Relaxed structures: I4/mcm CuAl2(110) on I4/mcm Hf2Si(101)

7 cells of CuAl2(110) on 5 of Hf2Si(101), with [1-10] along [10-1]; the film is strained by −1.7% and −2.5% in the plane and +1.6% along its normal. The learned potential PET-MAD placed the film on the substrate, for up to three pairs of terminations. DFT then relaxed up to 6 Å on each side of the interface, with the rest of the substrate held and the rest of the film rigid, and the same atoms of each slab alone.

The interface (84 Al, 42 Cu, 60 Hf and 30 Si atoms), relaxed in r2SCAN+rVV10:
216
Lattice="6.5492 5.1422 0 -13.3684 10.2844 0 0 0 38.4" pbc="T T F"
Hf -1.02 4.702 7.36
Hf 4.273 4.702 7.36
Hf -10.351 9.844 7.36
Hf -5.058 9.844 7.36
Hf 0.236 9.844 7.36
Si -3.636 5.378 7.508
Si 1.657 5.378 7.508
Si -12.967 10.52 7.508
Si -7.674 10.52 7.508
Si -2.38 10.52 7.508
Hf 1.686 2.634 8.063
Hf -7.645 7.776 8.063
Hf -2.351 7.776 8.063
Hf 2.942 7.776 8.063
Hf -6.389 12.918 8.063
Hf -1.017 2.051 9.216
Hf -5.054 7.193 9.216
Hf 0.239 7.193 9.216
Hf -9.092 12.335 9.216
Hf -3.799 12.335 9.216
Si -4.921 4.44 9.651
Si 0.373 4.44 9.651
Si -8.958 9.582 9.651
Si -3.665 9.582 9.651
Si -7.703 14.724 9.651
Hf -2.268 5.218 9.995
Hf 3.025 5.218 9.995
Hf -11.599 10.36 9.995
Hf -6.306 10.36 9.995
Hf -1.012 10.36 9.995
Hf 1.747 2.679 11.281
Hf -7.584 7.821 11.281
Hf -2.291 7.821 11.281
Hf 3.002 7.821 11.281
Hf -6.329 12.963 11.281
Si -0.898 3.45 11.652
Si 4.396 3.45 11.652
Si -10.228 8.592 11.652
Si -4.935 8.592 11.652
Si 0.358 8.592 11.652
Hf -0.774 0.694 12.052
Hf -4.811 5.836 12.052
Hf 0.482 5.836 12.052
Hf -8.849 10.979 12.052
Hf -3.555 10.979 12.052
Hf -2.281 5.226 13.316
Hf 2.999 5.214 13.307
Hf -11.618 10.343 13.29
Hf -6.321 10.341 13.315
Hf -1.015 10.364 13.345
Si -2.18 2.463 13.669
Si 3.12 2.455 13.667
Si -6.195 7.604 13.705
Si -0.909 7.614 13.695
Si -4.942 12.723 13.668
Hf 0.476 3.234 14.05
Hf -7.589 13.505 14.045
Hf -8.838 8.351 14.079
Hf -3.555 8.364 14.097
Hf 1.726 8.38 14.082
Hf -0.808 0.678 15.299
Hf 0.454 5.833 15.332
Hf -8.861 10.958 15.304
Hf -4.836 5.845 15.365
Hf -3.557 10.954 15.361
Si 1.841 1.478 15.653
Si 3.086 6.637 15.7
Si -6.232 11.745 15.692
Si -7.461 6.606 15.827
Si -2.171 6.615 15.76
Hf -2.033 3.85 16.032
Hf 3.254 3.865 16.033
Hf -11.364 8.998 15.996
Hf -6.063 8.991 16.11
Hf -0.772 8.986 16.108
Hf 0.57 3.171 17.446
Hf -7.525 13.494 17.416
Hf -3.475 8.36 17.516
Hf 1.813 8.35 17.529
Si -3.442 5.608 17.643
Hf -8.801 8.376 17.572
Si 0.526 0.514 17.691
Si 1.805 5.599 17.698
Si -7.514 10.806 17.73
Si -2.181 10.78 17.772
Hf -10.125 11.524 17.917
Hf 4.485 6.368 17.996
Hf -4.845 11.565 17.997
Hf -0.772 6.299 18.163
Hf -6.094 6.332 18.302
Al -11.405 9.105 18.735
Al -1.87 3.847 18.772
Al 3.344 3.902 18.869
Al -0.728 8.93 18.968
Al -5.918 9.061 18.959
Cu 0.968 4.227 20.04
Al 1.54 6.723 20.045
Al -8.359 12.331 19.965
Cu -7.446 14.761 20.005
Al -0.248 1.974 20.101
Al -3.166 6.049 20.105
Cu -9.303 10.035 20.194
Al -3.392 12.735 20.209
Cu 2.339 2.022 20.344
Cu -5.232 4.547 20.292
Cu -7.579 8.046 20.428
Cu -2.909 8.54 20.427
Cu -4.39 10.515 20.407
Cu -5.97 12.753 20.362
Cu -3.233 3.048 20.508
Cu 4.066 5.921 20.547
Al -1.677 10.786 20.584
Cu -0.825 7.106 20.837
Cu -5.129 7.356 20.919
Cu -1.32 4.536 21.058
Al -11.74 9.988 21.243
Al -6.842 10.418 21.157
Al 3.213 3.961 21.551
Al 0.737 5.135 22.438
Al -9.573 11.598 22.438
Al -7.369 13.259 22.436
Al 1.162 2.287 22.541
Al -3.79 4.342 22.459
Al -6.248 5.375 22.482
Al 5.601 5.69 22.487
Al -9.225 8.873 22.494
Al -4.414 9.476 22.549
Al -4.801 12.225 22.526
Al 2.973 6.672 22.588
Al -1.737 8.794 22.599
Al -6.657 8.038 22.714
Al -1.811 6.079 22.803
Al -1.288 3.339 23.557
Al -4.195 6.976 23.722
Al 0.545 7.67 23.669
Al -7.005 10.636 23.847
Al -2.268 11.376 23.782
Al -11.749 9.914 23.868
Al 3.438 4.06 24.122
Cu -3.626 2.951 24.64
Cu 1.027 3.656 24.648
Cu -9.386 10.292 24.644
Cu -5.073 4.757 24.669
Cu -0.349 5.513 24.746
Cu 4.398 6.297 24.696
Cu -6.504 6.595 24.744
Cu -7.97 8.439 24.729
Cu -3.21 9.18 24.682
Cu -4.642 11.006 24.702
Cu -10.847 12.113 24.703
Cu -6.107 12.834 24.666
Cu -7.55 14.686 24.653
Cu -1.786 7.367 24.802
Al 0.176 1.469 25.527
Al -2.708 5.142 25.527
Al 2.008 5.876 25.527
Al -10.309 8.08 25.527
Al -5.592 8.815 25.527
Al -0.876 9.549 25.527
Al -8.476 12.488 25.527
Al -2.307 2.489 26.846
Al 2.409 3.223 26.846
Al -0.22 4.127 26.847
Al 4.496 4.862 26.847
Al -5.191 6.162 26.846
Al -0.475 6.896 26.846
Al -7.821 7.066 26.847
Al -3.104 7.8 26.847
Al 1.612 8.535 26.847
Al -8.075 9.835 26.846
Al -3.358 10.569 26.846
Al -10.705 10.739 26.847
Al -5.988 11.473 26.847
Al -6.242 14.242 26.846
Al 0.174 1.468 28.237
Al -2.71 5.141 28.237
Al 2.007 5.875 28.237
Al -10.31 8.079 28.237
Al -5.594 8.814 28.237
Al -0.877 9.548 28.237
Al -8.478 12.487 28.237
Cu -3.626 2.936 28.97
Cu 1.09 3.671 28.97
Cu -5.069 4.773 28.971
Cu -0.353 5.508 28.971
Cu 4.364 6.242 28.971
Cu -6.51 6.609 28.97
Cu -1.794 7.344 28.97
Cu -7.953 8.446 28.971
Cu -3.237 9.181 28.971
Cu -9.394 10.282 28.97
Cu -4.678 11.017 28.97
Cu -10.837 12.119 28.971
Cu -6.121 12.854 28.971
Cu -7.561 14.69 28.97
Al -1.269 3.303 29.944
Al 3.447 4.037 29.944
Al -4.153 6.976 29.944
Al 0.563 7.71 29.944
Al -11.754 9.914 29.944
Al -7.037 10.649 29.944
Al -2.321 11.383 29.944
Al 1.237 2.306 31.143
Al -3.788 4.299 31.147
Al 0.929 5.034 31.147
Al -6.364 5.245 31.143
Al 5.645 5.768 31.147
Al -1.647 5.979 31.143
Al 3.069 6.714 31.143
Al -6.672 7.972 31.147
Al -1.955 8.707 31.147
Al -9.248 8.918 31.143
Al -4.531 9.652 31.143
Al -9.556 11.645 31.147
Al -4.839 12.38 31.147
Al -7.415 13.325 31.143

The strained slab of I4/mcm CuAl2(110) alone (84 Al and 42 Cu atoms), relaxed in r2SCAN+rVV10:
126
Lattice="6.5492 5.1422 0 -13.3684 10.2844 0 0 0 25.6" pbc="T T F"
Al 0.202 1.446 7.037
Al -2.682 5.119 7.037
Al 2.035 5.854 7.037
Al -10.282 8.058 7.037
Al -5.566 8.792 7.037
Al -0.849 9.527 7.037
Al -8.45 12.465 7.037
Cu -3.598 2.915 7.641
Cu 1.119 3.65 7.641
Cu -5.04 4.752 7.637
Cu -0.323 5.486 7.638
Cu 4.393 6.221 7.637
Cu -6.482 6.588 7.641
Cu -1.765 7.323 7.641
Cu -7.924 8.425 7.637
Cu -3.207 9.159 7.638
Cu -9.366 10.261 7.641
Cu -4.649 10.996 7.641
Cu -10.808 12.098 7.637
Cu -6.091 12.832 7.638
Cu -7.533 14.669 7.641
Al -1.24 3.283 8.416
Al 3.477 4.017 8.416
Al -4.124 6.956 8.416
Al 0.593 7.69 8.416
Al -11.724 9.894 8.416
Al -7.007 10.629 8.416
Al -2.291 11.363 8.416
Al 1.257 2.272 9.78
Al -3.736 4.293 9.78
Al 0.981 5.028 9.78
Al -6.344 5.211 9.78
Al 5.697 5.762 9.78
Al -1.627 5.946 9.78
Al 3.089 6.68 9.78
Al -6.62 7.966 9.78
Al -1.903 8.701 9.78
Al -9.228 8.884 9.78
Al -4.511 9.619 9.78
Al -9.504 11.639 9.78
Al -4.787 12.374 9.78
Al -7.395 13.292 9.78
Al -1.24 3.283 11.133
Al 3.477 4.018 11.133
Al -4.123 6.956 11.133
Al 0.593 7.691 11.133
Al -11.724 9.894 11.133
Al -7.007 10.629 11.133
Al -2.291 11.364 11.133
Cu -3.598 2.915 11.941
Cu 1.119 3.65 11.941
Cu -5.04 4.752 11.944
Cu -0.323 5.487 11.945
Cu 4.393 6.221 11.944
Cu -6.482 6.588 11.941
Cu -1.765 7.323 11.941
Cu -7.924 8.425 11.944
Cu -3.207 9.16 11.945
Cu -9.366 10.261 11.941
Cu -4.649 10.996 11.941
Cu -10.808 12.098 11.944
Cu -6.091 12.833 11.945
Cu -7.533 14.669 11.941
Al 0.202 1.446 12.777
Al -2.682 5.119 12.777
Al 2.035 5.854 12.777
Al -10.282 8.057 12.777
Al -5.566 8.792 12.777
Al -0.849 9.527 12.777
Al -8.45 12.465 12.777
Al -2.281 2.466 14.096
Al 2.436 3.201 14.096
Al -0.194 4.104 14.096
Al 4.523 4.839 14.096
Al -5.164 6.139 14.096
Al -0.448 6.874 14.096
Al -7.794 7.043 14.096
Al -3.078 7.777 14.096
Al 1.639 8.512 14.096
Al -8.048 9.812 14.096
Al -3.332 10.547 14.096
Al -10.678 10.716 14.096
Al -5.962 11.45 14.096
Al -6.216 14.22 14.096
Al 0.201 1.445 15.487
Al -2.683 5.118 15.487
Al 2.033 5.853 15.487
Al -10.284 8.056 15.487
Al -5.567 8.791 15.487
Al -0.851 9.526 15.487
Al -8.451 12.464 15.487
Cu -3.6 2.913 16.219
Cu 1.117 3.648 16.219
Cu -5.043 4.751 16.221
Cu -0.326 5.485 16.221
Cu 4.391 6.22 16.221
Cu -6.484 6.587 16.219
Cu -1.767 7.321 16.219
Cu -7.927 8.424 16.221
Cu -3.21 9.158 16.221
Cu -9.368 10.259 16.219
Cu -4.651 10.994 16.219
Cu -10.81 12.097 16.221
Cu -6.094 12.831 16.221
Cu -7.535 14.667 16.219
Al -1.243 3.28 17.193
Al 3.474 4.015 17.193
Al -4.127 6.953 17.193
Al 0.59 7.688 17.193
Al -11.727 9.892 17.193
Al -7.011 10.626 17.193
Al -2.294 11.361 17.193
Al 1.263 2.284 18.393
Al -3.761 4.276 18.396
Al 0.955 5.011 18.396
Al -6.337 5.222 18.393
Al 5.672 5.746 18.396
Al -1.621 5.957 18.393
Al 3.096 6.691 18.393
Al -6.645 7.949 18.396
Al -1.929 8.684 18.396
Al -9.221 8.895 18.393
Al -4.505 9.63 18.393
Al -9.529 11.622 18.396
Al -4.812 12.357 18.396
Al -7.389 13.303 18.393

The interface (84 Al, 42 Cu, 60 Hf and 30 Si atoms), relaxed in r2SCAN+rVV10:
216
Lattice="6.5492 5.1422 0 -13.3684 10.2844 0 0 0 38.4" pbc="T T F"
Hf -1.02 4.702 7.38
Hf 4.273 4.702 7.38
Hf -10.351 9.844 7.38
Hf -5.058 9.844 7.38
Hf 0.236 9.844 7.38
Si -3.636 5.378 7.528
Si 1.657 5.378 7.528
Si -12.967 10.52 7.528
Si -7.674 10.52 7.528
Si -2.38 10.52 7.528
Hf 1.686 2.634 8.083
Hf -7.645 7.776 8.083
Hf -2.351 7.776 8.083
Hf 2.942 7.776 8.083
Hf -6.389 12.918 8.083
Hf -1.017 2.051 9.236
Hf -5.054 7.193 9.236
Hf 0.239 7.193 9.236
Hf -9.092 12.335 9.236
Hf -3.799 12.335 9.236
Si -4.921 4.44 9.671
Si 0.373 4.44 9.671
Si -8.958 9.582 9.671
Si -3.665 9.582 9.671
Si -7.703 14.724 9.671
Hf -2.268 5.218 10.014
Hf 3.025 5.218 10.014
Hf -11.599 10.36 10.014
Hf -6.306 10.36 10.014
Hf -1.012 10.36 10.014
Hf 1.747 2.679 11.301
Hf -7.584 7.821 11.301
Hf -2.291 7.821 11.301
Hf 3.002 7.821 11.301
Hf -6.329 12.963 11.301
Si -0.898 3.45 11.672
Si 4.396 3.45 11.672
Si -10.228 8.592 11.672
Si -4.935 8.592 11.672
Si 0.358 8.592 11.672
Hf -0.774 0.694 12.072
Hf -4.811 5.836 12.072
Hf 0.482 5.836 12.072
Hf -8.849 10.979 12.072
Hf -3.555 10.979 12.072
Hf -2.281 5.219 13.342
Hf 3.013 5.225 13.336
Hf -6.323 10.347 13.318
Hf -1.034 10.35 13.324
Hf -11.617 10.365 13.309
Si -2.16 2.47 13.709
Si 3.116 2.473 13.696
Si -6.206 7.593 13.701
Si -0.906 7.597 13.708
Si -4.951 12.73 13.683
Hf 0.474 3.24 14.102
Hf -8.86 8.355 14.091
Hf -3.551 8.367 14.097
Hf 1.744 8.363 14.097
Hf -7.605 13.508 14.087
Hf -0.795 0.708 15.338
Hf -4.804 5.838 15.345
Hf -8.899 10.988 15.306
Hf 0.483 5.854 15.371
Hf -3.591 10.973 15.367
Si 1.853 1.473 15.729
Si -7.49 6.593 15.71
Si -6.23 11.729 15.721
Si -2.176 6.62 15.788
Si 3.139 6.604 15.768
Hf -11.405 8.991 16.019
Hf -2.028 3.862 16.122
Hf 3.235 3.851 16.101
Hf -6.084 8.981 16.081
Hf -0.782 8.987 16.064
Hf -7.589 13.505 17.331
Hf 0.515 3.242 17.422
Hf -8.873 8.329 17.371
Hf 1.813 8.38 17.403
Hf -3.52 8.34 17.624
Si -7.586 10.741 17.608
Si 0.56 0.47 17.677
Si -3.417 5.625 17.811
Si 1.858 5.614 17.755
Si -2.215 10.745 17.764
Hf -6.038 6.297 17.969
Hf -0.769 6.33 18.125
Hf -10.204 11.483 18.148
Hf 4.541 6.293 18.16
Hf -4.941 11.407 18.162
Al -11.366 8.944 18.776
Al -6.286 8.947 18.942
Al -0.551 8.987 18.869
Al -1.984 3.784 19.075
Al 3.337 3.817 19.056
Al -7.796 12.115 19.692
Al 0.485 1.998 19.873
Al 2.193 7.014 19.851
Al -2.921 12.305 19.923
Al -8.998 9.777 20.047
Al -7.33 14.734 20.014
Al -4.581 7.221 20.114
Al -3.762 9.819 20.343
Al -4.658 4.533 20.364
Al 0.367 4.93 20.429
Al -7.019 6.024 20.39
Al -1.944 7.557 20.45
Cu -11.424 10.012 21.012
Cu -6.385 10.464 20.98
Al -5.51 12.748 21.002
Al 4.668 6.396 21.126
Al -10.263 12.18 21.092
Cu -2.122 5.157 21.154
Al -7.501 8.358 21.706
Cu 4.027 4.042 21.834
Cu -0.674 9.325 21.938
Cu -0.78 3.304 21.981
Cu 2.398 5.829 21.983
Cu 1.031 7.729 21.953
Cu -2.116 11.28 22.086
Cu -7.834 12.383 22.098
Cu 0.712 1.416 22.179
Cu -3.634 6.694 22.209
Cu -9.96 8.238 22.157
Cu -5.136 8.663 22.159
Al -3.188 3.156 22.643
Al 1.592 3.663 22.758
Al -4.446 10.972 22.829
Al -6.994 14.647 22.81
Al -6.038 6.322 22.879
Al -1.28 7.09 22.94
Al -9.055 10.377 22.879
Al 3.759 5.366 24.09
Al 1.147 6.24 24.147
Al 0.78 8.959 24.149
Al -9.292 12.932 24.105
Al -0.712 1.863 24.157
Al -0.992 4.571 24.154
Al -8.604 7.566 24.211
Al -3.826 8.239 24.219
Al -6.442 9.18 24.227
Al -1.785 9.932 24.195
Al -11.431 11.282 24.239
Al -6.737 11.943 24.235
Al -4.646 13.645 24.244
Al -3.608 5.466 24.293
Al -3.193 2.863 25.546
Al 1.523 3.598 25.546
Al -6.077 6.536 25.546
Al -1.361 7.271 25.546
Al -8.961 10.209 25.546
Al -4.244 10.944 25.546
Al -7.128 14.617 25.546
Cu 0.605 1.393 26.354
Cu -0.836 3.231 26.356
Cu 3.88 3.965 26.356
Cu -2.279 5.066 26.354
Cu 2.438 5.801 26.354
Cu -3.72 6.904 26.356
Cu 0.997 7.638 26.356
Cu -9.879 8.005 26.354
Cu -5.163 8.739 26.354
Cu -0.446 9.474 26.354
Cu -11.321 9.842 26.356
Cu -6.604 10.577 26.356
Cu -1.887 11.311 26.356
Cu -8.047 12.412 26.354
Al -4.636 4.7 27.147
Al 0.08 5.434 27.147
Al 4.797 6.169 27.147
Al -7.52 8.373 27.147
Al -2.804 9.108 27.147
Al -10.404 12.046 27.147
Al -5.688 12.781 27.147
Al 0.468 2.769 28.482
Al -2.135 3.692 28.483
Al 2.582 4.427 28.483
Al -7.133 5.707 28.482
Al -2.416 6.442 28.482
Al 2.3 7.177 28.482
Al -5.019 7.365 28.483
Al -0.302 8.1 28.483
Al -10.017 9.38 28.482
Al -5.3 10.115 28.482
Al -12.619 10.304 28.483
Al -7.902 11.038 28.483
Al -3.186 11.773 28.483
Al -8.184 13.788 28.482
Al -4.633 4.701 29.851
Al 0.083 5.436 29.851
Al 4.8 6.17 29.851
Al -7.517 8.374 29.851
Al -2.8 9.109 29.851
Al -10.401 12.047 29.851
Al -5.684 12.782 29.851
Cu 0.609 1.394 30.609
Cu -0.833 3.23 30.613
Cu 3.883 3.964 30.613
Cu -2.275 5.067 30.609
Cu 2.442 5.802 30.609
Cu -3.717 6.903 30.613
Cu 0.999 7.637 30.613
Cu -9.875 8.006 30.609
Cu -5.159 8.74 30.609
Cu -0.442 9.475 30.609
Cu -11.318 9.841 30.613
Cu -6.601 10.576 30.613
Cu -1.885 11.31 30.613
Cu -8.043 12.413 30.609
Al -3.192 2.866 31.118
Al 1.525 3.6 31.118
Al -6.076 6.539 31.118
Al -1.359 7.273 31.118
Al -8.96 10.212 31.118
Al -4.243 10.946 31.118
Al -7.127 14.619 31.118

The strained slab of I4/mcm CuAl2(110) alone (84 Al and 42 Cu atoms), relaxed in r2SCAN+rVV10:
126
Lattice="6.5492 5.1422 0 -13.3684 10.2844 0 0 0 25.6" pbc="T T F"
Al 0.417 2.742 7.16
Al -2.161 3.689 7.16
Al 2.556 4.424 7.16
Al -7.184 5.681 7.16
Al -2.467 6.415 7.16
Al 2.249 7.15 7.16
Al -5.045 7.362 7.16
Al -0.328 8.097 7.16
Al -10.068 9.353 7.16
Al -5.351 10.088 7.16
Al -12.645 10.301 7.16
Al -7.929 11.035 7.16
Al -3.212 11.77 7.16
Al -8.235 13.761 7.16
Al -4.672 4.685 8.31
Al 0.044 5.419 8.31
Al 4.761 6.154 8.31
Al -7.556 8.358 8.31
Al -2.84 9.092 8.31
Al -10.44 12.031 8.31
Al -5.724 12.765 8.31
Cu 0.57 1.379 9.349
Cu -0.872 3.216 9.346
Cu 3.845 3.95 9.346
Cu -2.314 5.052 9.349
Cu 2.403 5.787 9.349
Cu -3.756 6.889 9.346
Cu 0.96 7.623 9.346
Cu -9.914 7.991 9.349
Cu -5.198 8.725 9.349
Cu -0.481 9.46 9.349
Cu -11.357 9.827 9.346
Cu -6.64 10.562 9.346
Cu -1.923 11.296 9.346
Cu -8.082 12.398 9.349
Al -3.23 2.848 10.063
Al 1.486 3.583 10.063
Al -6.114 6.521 10.063
Al -1.398 7.256 10.063
Al -8.998 10.194 10.063
Al -4.282 10.929 10.063
Al -7.166 14.602 10.063
Al -0.748 1.829 11.487
Al -0.995 4.602 11.486
Al 3.721 5.337 11.486
Al -3.631 5.502 11.487
Al 1.085 6.237 11.487
Al -8.596 7.54 11.486
Al -3.879 8.275 11.486
Al 0.837 9.009 11.486
Al -6.515 9.175 11.487
Al -1.799 9.91 11.487
Al -11.48 11.213 11.486
Al -6.763 11.948 11.487
Al -9.399 12.848 11.487
Al -4.683 13.583 11.487
Al -3.228 2.848 12.824
Al 1.488 3.583 12.824
Al -6.112 6.521 12.824
Al -1.396 7.256 12.824
Al -8.996 10.194 12.824
Al -4.279 10.929 12.824
Al -7.163 14.602 12.824
Cu 0.57 1.378 13.632
Cu -0.871 3.216 13.635
Cu 3.846 3.95 13.635
Cu -2.314 5.051 13.632
Cu 2.403 5.786 13.632
Cu -3.755 6.888 13.635
Cu 0.962 7.623 13.635
Cu -9.914 7.99 13.632
Cu -5.198 8.724 13.632
Cu -0.481 9.459 13.632
Cu -11.356 9.827 13.635
Cu -6.639 10.562 13.635
Cu -1.922 11.296 13.635
Cu -8.082 12.397 13.632
Al -4.671 4.685 14.425
Al 0.045 5.419 14.425
Al 4.762 6.154 14.425
Al -7.555 8.358 14.425
Al -2.839 9.092 14.425
Al -10.439 12.031 14.425
Al -5.723 12.765 14.425
Al 0.433 2.754 15.76
Al -2.17 3.677 15.761
Al 2.547 4.412 15.761
Al -7.168 5.692 15.76
Al -2.451 6.427 15.76
Al 2.266 7.162 15.76
Al -5.054 7.35 15.761
Al -0.337 8.085 15.761
Al -10.052 9.365 15.76
Al -5.335 10.1 15.76
Al -12.654 10.289 15.761
Al -7.937 11.023 15.761
Al -3.221 11.758 15.761
Al -8.219 13.773 15.76
Al -4.668 4.686 17.13
Al 0.049 5.421 17.13
Al 4.765 6.155 17.13
Al -7.552 8.359 17.13
Al -2.835 9.094 17.13
Al -10.436 12.032 17.13
Al -5.719 12.767 17.13
Cu 0.574 1.379 17.887
Cu -0.868 3.215 17.891
Cu 3.848 3.949 17.891
Cu -2.31 5.052 17.887
Cu 2.407 5.787 17.887
Cu -3.752 6.888 17.891
Cu 0.964 7.622 17.891
Cu -9.91 7.991 17.887
Cu -5.194 8.725 17.887
Cu -0.477 9.46 17.887
Cu -11.353 9.826 17.891
Cu -6.636 10.561 17.891
Cu -1.919 11.295 17.891
Cu -8.078 12.398 17.887
Al -3.227 2.851 18.396
Al 1.49 3.585 18.396
Al -6.111 6.524 18.396
Al -1.394 7.258 18.396
Al -8.995 10.197 18.396
Al -4.278 10.931 18.396
Al -7.162 14.604 18.396
